Relaxed structures from a DFT study of F on O's site in amorphous In-Ga-Zn oxide (In:Ga:Zn = 3:2:1)

They can include metastable forms and reference structures, such as a clean host or a free molecule. Learned potentials proposed many of the starting structures, and made any amorphous part.

A periodic cell (FGa24In36O101Zn12, charge +1), relaxed in r2SCAN:
174
Lattice="13.0886 0 0 0 13.0886 0 0 0 13.0886" pbc="T T T"
O 2.793 0.653 0.032
O 8.305 9.917 0.043
O 5.138 2.896 0.09
O 3.025 10.787 0.206
O 3.775 5.369 0.403
Ga 7.596 8.244 0.361
O 10.619 0.356 0.479
In 12.593 7.307 0.541
O 3.236 8.116 0.641
O 10.757 8.288 0.807
O 0.057 1.264 0.852
O 11.627 5.301 1.06
In 7.142 11.497 1.111
O 8.003 4.747 1.171
O 0.46 9.171 1.211
O 5.474 10.278 1.161
Ga 1.793 1.516 1.326
Ga 8.31 2.862 1.435
Zn 4.667 6.828 1.426
O 5.62 0.086 1.465
O 10.115 3.038 1.524
In 3.684 12.261 1.5
In 4.181 3.768 1.696
Zn 11.521 1.806 1.807
O 2.119 3.265 1.832
In 0.635 4.708 1.775
O 10.856 10.77 1.868
O 7.817 7.622 2.116
Zn 2.098 8.379 2.186
Zn 10.183 12.509 2.276
O 5.501 5.296 2.508
Ga 7.276 5.869 2.495
O 0.759 6.684 2.458
O 2.606 0.579 2.675
In 9.88 8.205 2.719
O 8.33 12.078 2.653
In 12.631 10.151 2.818
In 10.545 4.509 2.862
Zn 4.974 9.596 2.933
Zn 5.994 1.241 3.021
O 7.557 2.42 3.05
O 12.45 3.593 3.043
O 4.119 7.874 3.161
O 11.323 0.605 3.313
O 3.761 11.122 3.299
O 4.571 2.636 3.513
O 10.182 6.336 3.572
O 0.548 11.742 3.729
O 1.289 9.083 3.809
O 11.349 9.03 4.017
O 6.331 10.495 4.094
Ga 12.851 0.221 4.168
O 7.429 5.401 4.267
Ga 7.729 12.103 4.403
In 2.978 1.517 4.53
In 5.785 4.114 4.547
In 0.724 7.087 4.509
O 6.055 13.076 4.509
O 0.84 1.695 4.624
Ga 0.13 3.421 4.677
O 9.736 3.676 4.711
O 1.205 4.911 4.818
O 8.801 8.313 4.765
In 2.184 10.771 4.753
Ga 8.444 2.307 4.872
Ga 4.03 7.188 4.872
Ga 4.852 11.679 4.867
O 8.827 0.459 4.962
O 4.115 5.29 5.075
In 8.982 6.234 5.337
O 3.254 12.728 5.436
In 7.024 9.121 5.452
O 6.74 2.605 5.637
O 5.627 7.518 5.706
In 10.278 9.586 5.692
O 8.493 10.934 5.725
O 2.45 7.393 5.788
O 4.083 10.218 5.8
O 12.316 0.068 5.97
Ga 2.648 4.636 5.969
O 2.698 2.793 6.268
O 12.318 3.275 6.266
O 12.837 7.473 6.25
In 10.261 0.162 6.458
O 1.044 10.473 6.536
Zn 5.973 1.058 6.558
Ga 10.542 3.707 6.605
O 10.47 5.549 6.581
O 9.442 2.226 6.755
O 11.098 11.071 6.842
O 6.001 12.214 7.017
F 5.898 4.682 7.149
In 0.197 1.632 7.174
Ga 6.122 6.604 7.218
O 7.912 6.772 7.155
Ga 12.866 11.664 7.157
In 1.299 8.555 7.275
Ga 11.52 6.851 7.38
Zn 3.058 12.586 7.387
O 10.341 8.317 7.458
O 6.784 9.439 7.511
Zn 5.035 10.356 7.478
O 2.454 5.056 7.749
O 4.213 1.061 7.813
In 7.81 11.396 7.806
O 1.165 12.917 7.791
O 9.182 12.95 8.225
O 11.622 1.088 8.367
O 6.694 1.713 8.485
Zn 0.648 4.8 8.547
In 2.977 2.588 8.612
In 8.338 8.226 8.637
Ga 6.21 3.499 8.724
In 8.796 1.992 8.764
O 0.821 2.896 8.786
O 10.502 3.686 8.778
O 12.249 5.925 8.764
O 5.347 6.909 8.797
O 2.75 8.448 8.79
O 12.898 8.617 8.804
O 3.893 11.288 8.752
In 11.161 9.714 9.001
O 9.123 10.196 9.044
In 3.315 6.401 9.072
O 12.33 11.492 9.07
O 7.893 3.977 9.179
In 5.355 13.072 9.254
O 4.588 3.767 9.469
Ga 9.42 4.884 9.678
O 9.459 6.713 9.734
O 6.816 11.715 9.656
In 10.708 12.713 9.774
Ga 3.215 9.936 9.868
In 0.942 12.56 9.937
O 2.439 0.896 9.982
In 11.794 2.43 9.991
O 1.504 5.766 10.235
In 13.016 7.2 10.294
O 9.822 1.435 10.536
O 7.437 8.661 10.526
O 1.766 10.784 10.619
In 5.821 7.435 10.915
O 12.509 0.553 10.991
O 4.016 6.335 11.023
In 7.994 10.727 11.02
O 4.947 0.95 11.068
O 10.82 9.045 11.071
O 4.384 9.238 11.132
Ga 9.98 7.452 11.389
O 9.875 11.695 11.424
Ga 3.211 1.443 11.539
O 2.793 3.25 11.475
Zn 1.143 4.179 11.5
O 6.513 5.353 11.485
O 12.379 3.618 11.556
O 9.561 4.538 11.594
In 4.648 4.343 11.681
O 11.576 6.508 11.731
O 0.89 8.106 11.93
Zn 9.158 0.571 12.264
Ga 11.245 4.768 12.42
Ga 8.032 5.212 12.448
In 2.483 6.706 12.356
O 7.415 12.473 12.389
O 8.627 6.991 12.539
In 1.189 10.144 12.547
O 12.6 11.362 12.649
In 6.139 1.098 12.734
Ga 12.276 0.076 12.783
In 10.697 10.283 12.908
O 7.965 2.027 12.973
O 0.887 5.534 12.981
Ga 4.365 9.457 12.986
O 5.825 7.863 13.086

A periodic cell (FGa24In36O101Zn12, charge +1), relaxed in HSE06:
174
Lattice="13.0886 0 0 0 13.0886 0 0 0 13.0886" pbc="T T T"
O 2.798 0.659 0.035
O 8.294 9.915 0.045
O 5.146 2.901 0.069
O 3.007 10.783 0.222
O 3.781 5.371 0.395
Ga 7.592 8.245 0.366
O 10.612 0.348 0.484
In 12.598 7.316 0.537
O 3.235 8.115 0.64
O 10.766 8.289 0.83
O 0.056 1.226 0.868
O 11.643 5.323 1.069
In 7.128 11.495 1.102
O 8 4.74 1.166
O 0.452 9.168 1.209
O 5.472 10.276 1.153
Ga 1.791 1.519 1.323
Ga 8.33 2.865 1.423
Zn 4.669 6.827 1.425
O 5.606 0.081 1.451
O 10.134 3.054 1.522
In 3.67 12.271 1.493
In 4.188 3.765 1.667
Zn 11.507 1.779 1.799
O 2.123 3.274 1.796
In 0.655 4.726 1.778
O 10.905 10.804 1.837
O 7.824 7.607 2.112
Zn 2.086 8.381 2.182
Zn 10.172 12.498 2.292
O 5.513 5.287 2.493
Ga 7.287 5.854 2.5
O 0.779 6.683 2.479
O 2.616 0.591 2.668
In 9.876 8.163 2.721
O 8.314 12.035 2.652
In 12.625 10.149 2.824
In 10.579 4.506 2.866
Zn 4.967 9.611 2.928
Zn 5.99 1.238 3.013
O 7.577 2.389 3.023
O 12.482 3.64 3.065
O 4.133 7.88 3.161
O 11.322 0.602 3.327
O 3.739 11.128 3.291
O 4.576 2.647 3.482
O 10.12 6.304 3.571
O 1.272 9.098 3.804
O 0.511 11.741 3.774
O 11.299 9.052 3.991
O 6.313 10.49 4.113
Ga 12.85 0.243 4.194
O 7.426 5.382 4.272
Ga 7.699 12.081 4.396
In 2.989 1.525 4.521
In 5.771 4.114 4.532
In 0.777 7.085 4.521
O 6.035 13.066 4.505
O 0.866 1.709 4.599
Ga 0.175 3.429 4.689
O 9.748 3.628 4.676
Ga 8.428 2.291 4.829
O 1.246 4.915 4.84
O 8.787 8.306 4.785
In 2.163 10.773 4.756
Ga 4.816 11.687 4.841
O 8.795 0.447 4.942
Ga 4.052 7.215 4.876
O 4.151 5.326 5.077
In 8.948 6.248 5.351
O 3.239 12.742 5.431
In 7.029 9.137 5.466
O 6.736 2.605 5.603
O 5.636 7.544 5.729
In 10.267 9.578 5.689
O 8.485 10.932 5.721
O 2.47 7.464 5.769
O 4.062 10.255 5.806
O 12.303 0.141 6.001
Ga 2.702 4.644 5.972
O 2.835 2.819 6.233
O 12.854 7.46 6.24
O 12.33 3.278 6.259
In 10.23 0.116 6.397
Ga 10.542 3.689 6.503
O 1.028 10.475 6.54
Zn 5.988 1.056 6.561
O 10.45 5.531 6.559
O 9.477 2.206 6.741
O 11.096 11.122 6.727
O 6.037 12.223 7.049
Ga 12.849 11.676 7.141
F 5.919 4.694 7.181
Ga 6.12 6.619 7.236
O 7.908 6.782 7.176
In 0.135 1.645 7.256
In 1.285 8.565 7.279
Ga 11.524 6.828 7.351
Zn 3.041 12.579 7.39
O 10.375 8.318 7.452
O 6.799 9.451 7.515
Zn 5.05 10.384 7.467
O 2.465 5.169 7.708
O 4.227 1.023 7.833
In 7.83 11.393 7.816
O 1.139 12.913 7.803
O 9.208 12.946 8.196
O 11.636 1.116 8.476
O 6.715 1.713 8.467
Zn 0.686 4.811 8.513
In 3.014 2.54 8.601
In 8.341 8.232 8.646
In 8.815 1.999 8.735
O 0.936 2.92 8.71
Ga 6.216 3.486 8.733
O 12.271 5.926 8.735
O 10.482 3.67 8.837
O 5.337 6.929 8.807
O 2.732 8.47 8.79
O 12.911 8.612 8.833
O 3.906 11.287 8.761
In 11.172 9.676 9.043
O 9.149 10.181 9.029
O 12.284 11.48 9.038
In 3.307 6.443 9.076
O 7.886 3.963 9.209
In 5.383 13.052 9.255
O 4.591 3.723 9.473
Ga 9.404 4.879 9.696
O 9.45 6.71 9.74
O 6.854 11.718 9.664
In 10.683 12.696 9.77
Ga 3.203 9.953 9.872
In 0.905 12.564 9.938
O 2.408 0.888 9.998
In 11.682 2.415 10.102
O 1.506 5.76 10.233
In 13.027 7.171 10.291
O 9.769 1.4 10.538
O 7.423 8.666 10.516
O 1.753 10.802 10.622
In 5.811 7.442 10.922
O 12.483 0.527 11.019
O 4.005 6.339 11.019
In 7.996 10.713 11.03
O 4.943 0.915 11.068
O 10.797 9.039 11.089
O 4.363 9.244 11.139
Ga 9.977 7.438 11.389
O 9.868 11.673 11.42
Ga 3.21 1.431 11.533
O 2.801 3.24 11.499
Zn 1.153 4.178 11.499
O 6.5 5.365 11.495
O 12.376 3.619 11.584
O 9.562 4.559 11.619
In 4.639 4.346 11.671
O 11.581 6.512 11.728
O 0.89 8.099 11.927
Zn 9.139 0.542 12.275
Ga 11.249 4.785 12.438
In 2.487 6.71 12.362
O 7.4 12.462 12.393
Ga 8.019 5.225 12.453
O 8.622 6.998 12.54
In 1.185 10.135 12.543
O 12.595 11.335 12.63
In 6.131 1.095 12.729
Ga 12.269 0.04 12.804
In 10.697 10.272 12.914
O 7.956 2.002 12.989
O 0.894 5.546 12.986
Ga 4.35 9.462 12.988
O 5.827 7.867 13.081

A periodic cell (FGa24In36O101Zn12, charge -1), relaxed in r2SCAN:
174
Lattice="13.0886 0 0 0 13.0886 0 0 0 13.0886" pbc="T T T"
O 2.606 0.654 0.05
O 8.32 9.973 0.019
O 3.003 10.805 0.208
Ga 7.615 8.307 0.369
O 10.606 0.338 0.493
O 3.701 5.401 0.486
In 12.613 7.322 0.51
O 5.228 2.935 0.558
O 3.221 8.139 0.557
O 10.806 8.316 0.831
O 0.015 1.297 0.923
O 11.59 5.277 1.045
In 7.106 11.639 0.987
O 5.484 10.352 1.091
O 0.476 9.185 1.181
O 5.617 0.151 1.339
O 8.091 4.782 1.276
Ga 1.764 1.583 1.379
Zn 4.681 6.934 1.374
In 3.689 12.346 1.438
Ga 8.252 2.865 1.503
O 10.068 2.976 1.622
In 0.563 4.717 1.774
Zn 11.49 1.784 1.877
O 2.066 3.32 1.943
In 4.118 3.932 1.949
O 10.872 10.795 1.865
O 7.838 7.667 2.127
Zn 2.128 8.431 2.149
Zn 10.163 12.513 2.292
O 5.505 5.514 2.436
O 0.72 6.702 2.421
Ga 7.269 5.914 2.55
O 8.309 12.079 2.578
O 2.64 0.661 2.696
In 9.893 8.182 2.718
In 12.637 10.176 2.794
Zn 5.925 1.32 2.892
In 10.494 4.488 2.884
Zn 4.982 9.725 2.877
O 7.512 2.458 3.12
O 12.41 3.592 3.094
O 4.069 8.028 3.087
O 3.77 11.212 3.265
O 11.318 0.577 3.385
O 4.604 2.705 3.621
O 10.157 6.316 3.588
O 0.54 11.772 3.748
O 1.261 9.127 3.758
O 11.366 9.013 3.994
O 6.358 10.513 4.069
Ga 12.863 0.242 4.243
O 6.021 0.024 4.342
O 7.36 5.4 4.316
Ga 7.665 12.107 4.32
In 0.675 7.131 4.461
In 3.025 1.539 4.563
Ga 0.098 3.435 4.731
O 3.995 5.374 4.743
In 2.211 10.786 4.711
O 0.858 1.713 4.762
O 9.658 3.7 4.77
In 5.747 4.111 4.788
O 1.128 4.947 4.848
Ga 4.011 7.272 4.765
O 8.812 8.268 4.781
O 8.783 0.447 4.893
Ga 8.386 2.291 4.894
Ga 4.889 11.735 4.928
In 8.959 6.173 5.365
In 7.035 9.118 5.393
O 3.224 12.726 5.439
O 2.422 7.479 5.676
O 5.581 7.577 5.661
In 10.293 9.522 5.689
O 4.064 10.204 5.744
O 8.563 10.954 5.662
O 6.743 2.551 5.775
Ga 2.68 4.759 5.875
O 12.272 0.065 6.031
O 3.011 2.947 6.162
O 12.794 7.493 6.213
O 12.272 3.251 6.309
In 10.195 0.045 6.35
O 1.064 10.459 6.518
Ga 10.499 3.672 6.647
O 10.468 5.522 6.598
Zn 5.95 1 6.679
O 9.469 2.133 6.748
O 6.016 12.062 6.71
O 11.131 10.995 6.835
F 5.6 4.893 6.852
In 0.194 1.627 7.246
Ga 6.073 6.654 7.182
O 7.874 6.737 7.152
In 1.292 8.526 7.234
Ga 12.875 11.63 7.163
Ga 11.534 6.812 7.384
Zn 5.036 10.302 7.424
Zn 2.998 12.496 7.381
O 10.329 8.263 7.475
O 6.798 9.395 7.454
O 2.454 5.34 7.602
In 7.786 11.372 7.729
O 4.243 0.841 7.808
O 1.135 12.87 7.797
O 9.211 12.893 8.18
In 3.307 2.683 8.414
O 11.686 1.151 8.501
Zn 0.752 4.769 8.469
O 6.657 1.411 8.623
O 1.162 2.924 8.553
In 8.313 8.201 8.619
In 8.695 1.934 8.708
O 12.322 5.861 8.722
O 3.887 11.204 8.711
O 10.355 3.682 8.802
O 5.359 6.967 8.803
O 2.701 8.435 8.79
O 12.873 8.573 8.774
In 11.147 9.702 8.984
O 9.104 10.178 8.992
O 7.703 3.869 9.09
In 3.339 6.436 9.096
O 12.314 11.483 9.078
Ga 5.964 3.109 9.222
In 5.213 12.94 9.446
O 6.729 11.572 9.536
Ga 9.169 4.806 9.695
O 9.357 6.637 9.738
In 10.706 12.714 9.766
Ga 3.177 9.913 9.855
O 2.433 0.874 9.951
In 0.909 12.599 9.957
In 11.591 2.454 10.098
O 1.546 5.73 10.233
In 13.039 7.148 10.258
O 9.728 1.405 10.523
O 7.462 8.649 10.534
O 1.734 10.781 10.592
In 5.832 7.424 10.938
O 12.47 0.572 11.049
O 5.757 2.768 10.995
O 4.07 6.21 11.036
O 10.791 9.036 11.042
In 7.989 10.743 10.96
O 4.349 9.207 11.106
Ga 9.95 7.443 11.329
O 4.686 0.294 11.393
O 9.889 11.667 11.386
Ga 3.153 1.364 11.536
O 12.412 3.649 11.516
Zn 1.234 4.114 11.483
O 2.901 3.216 11.575
O 9.542 4.523 11.62
O 6.565 5.482 11.661
O 11.565 6.523 11.693
O 0.889 8.085 11.895
In 4.786 4.298 12.023
O 7.421 12.529 12.233
Zn 9.133 0.562 12.283
In 2.487 6.664 12.322
Ga 11.265 4.798 12.379
In 1.188 10.145 12.522
In 6.101 1.293 12.569
Ga 8.098 5.271 12.565
O 8.705 7.043 12.612
O 12.596 11.364 12.662
Ga 12.281 0.08 12.833
In 10.676 10.289 12.902
O 0.86 5.507 12.954
Ga 4.355 9.508 12.951
O 7.984 1.984 13.069
O 5.842 7.952 13.076

A periodic cell (FGa24In36O101Zn12, charge -1), relaxed in HSE06:
174
Lattice="13.0886 0 0 0 13.0886 0 0 0 13.0886" pbc="T T T"
O 7.971 1.931 0.007
O 8.316 9.968 0.033
O 2.651 0.679 0.072
O 2.983 10.813 0.219
Ga 7.615 8.305 0.381
O 10.587 0.323 0.502
O 5.222 2.947 0.533
O 3.708 5.403 0.47
In 12.613 7.321 0.516
O 3.218 8.145 0.554
O 0.017 1.256 0.912
O 10.812 8.309 0.858
In 7.087 11.642 0.991
O 11.613 5.296 1.054
O 5.468 10.362 1.094
O 0.471 9.174 1.198
O 5.603 0.149 1.328
O 8.072 4.763 1.26
Ga 1.76 1.584 1.375
Zn 4.687 6.943 1.363
In 3.677 12.356 1.445
Ga 8.288 2.86 1.486
O 10.104 3.008 1.588
Zn 11.475 1.752 1.845
In 0.58 4.728 1.779
O 10.932 10.828 1.838
O 2.073 3.328 1.911
In 4.132 3.938 1.922
O 7.847 7.639 2.126
Zn 2.125 8.43 2.16
Zn 10.155 12.496 2.314
O 5.51 5.524 2.406
O 0.737 6.695 2.446
Ga 7.274 5.885 2.555
O 8.298 12.036 2.584
O 2.623 0.662 2.698
In 9.887 8.13 2.725
In 12.633 10.165 2.816
Zn 5.946 1.315 2.881
In 10.528 4.465 2.908
Zn 4.964 9.752 2.885
O 7.564 2.411 3.093
O 12.444 3.635 3.123
O 4.06 8.046 3.089
O 3.745 11.233 3.276
O 11.334 0.582 3.382
O 4.625 2.713 3.579
O 10.091 6.272 3.587
O 1.253 9.133 3.774
O 0.513 11.769 3.789
O 11.316 9.024 3.976
O 6.331 10.507 4.093
O 6.015 0.012 4.332
Ga 12.876 0.269 4.257
O 7.35 5.358 4.32
Ga 7.647 12.09 4.323
In 3.047 1.546 4.537
In 0.722 7.129 4.476
O 0.899 1.735 4.74
O 4.03 5.418 4.728
In 2.195 10.801 4.725
Ga 0.127 3.438 4.757
O 9.684 3.65 4.753
In 5.72 4.093 4.809
Ga 4.027 7.305 4.768
O 8.798 8.251 4.8
O 8.778 0.424 4.901
Ga 8.387 2.269 4.869
O 1.153 4.95 4.888
Ga 4.868 11.75 4.937
In 8.921 6.173 5.377
In 7.043 9.136 5.41
O 3.226 12.761 5.46
O 6.747 2.539 5.749
O 2.439 7.486 5.693
O 5.585 7.61 5.677
In 10.273 9.519 5.686
O 8.521 10.92 5.661
O 4.035 10.237 5.757
Ga 2.728 4.798 5.858
O 12.286 0.143 6.046
O 3.2 3.006 6.073
O 12.812 7.476 6.208
In 10.206 0.043 6.328
O 12.288 3.243 6.323
O 1.024 10.442 6.507
Ga 10.512 3.657 6.609
O 10.441 5.509 6.589
Zn 5.96 1.005 6.697
O 11.112 11.078 6.68
O 6.021 12.076 6.722
O 9.486 2.127 6.751
F 5.632 4.921 6.85
Ga 12.846 11.634 7.127
Ga 6.07 6.685 7.195
O 7.869 6.766 7.164
In 1.274 8.536 7.245
In 0.187 1.618 7.321
Ga 11.538 6.791 7.359
Zn 5.029 10.329 7.425
Zn 2.974 12.546 7.421
O 10.368 8.272 7.471
O 6.794 9.409 7.464
O 2.546 5.332 7.604
In 7.794 11.372 7.728
O 1.096 12.829 7.818
O 4.239 0.864 7.851
O 9.219 12.891 8.155
In 3.44 2.809 8.278
O 1.322 2.941 8.397
Zn 0.806 4.764 8.436
O 11.701 1.166 8.57
O 6.676 1.419 8.622
In 8.307 8.214 8.629
In 8.704 1.943 8.69
O 12.363 5.851 8.679
O 3.89 11.218 8.733
O 10.36 3.669 8.839
O 5.358 6.987 8.815
O 2.697 8.451 8.777
O 12.879 8.555 8.809
In 11.147 9.647 9.043
O 9.123 10.165 8.974
O 12.235 11.452 9.03
O 7.72 3.878 9.072
In 3.343 6.473 9.104
Ga 5.996 3.117 9.234
In 5.241 12.942 9.437
O 6.757 11.587 9.533
Ga 9.178 4.806 9.698
O 9.354 6.641 9.739
In 10.664 12.697 9.758
Ga 3.166 9.925 9.859
O 2.278 0.807 10.027
In 0.822 12.525 9.977
In 11.514 2.425 10.18
O 1.549 5.715 10.214
In 13.048 7.105 10.259
O 9.674 1.377 10.517
O 7.446 8.662 10.526
O 1.69 10.726 10.594
In 5.823 7.44 10.95
O 5.826 2.816 11.008
O 4.054 6.237 11.036
In 7.974 10.735 10.97
O 12.383 0.518 11.065
O 10.764 9.023 11.071
O 4.339 9.226 11.114
O 4.684 0.362 11.339
Ga 9.947 7.42 11.336
O 9.867 11.645 11.384
Ga 3.103 1.35 11.512
O 12.399 3.638 11.533
Zn 1.239 4.112 11.489
O 2.907 3.209 11.553
O 9.539 4.541 11.633
O 6.546 5.511 11.667
O 11.567 6.513 11.687
O 0.874 8.058 11.909
In 4.777 4.299 12.004
O 7.388 12.499 12.236
Zn 9.105 0.522 12.285
In 2.488 6.666 12.337
Ga 11.266 4.799 12.399
In 1.183 10.119 12.536
In 6.079 1.31 12.564
Ga 8.078 5.28 12.562
O 8.698 7.045 12.613
O 12.588 11.327 12.629
Ga 12.256 0.033 12.846
In 10.664 10.274 12.914
O 0.87 5.505 12.959
Ga 4.34 9.523 12.956
O 5.846 7.973 13.076
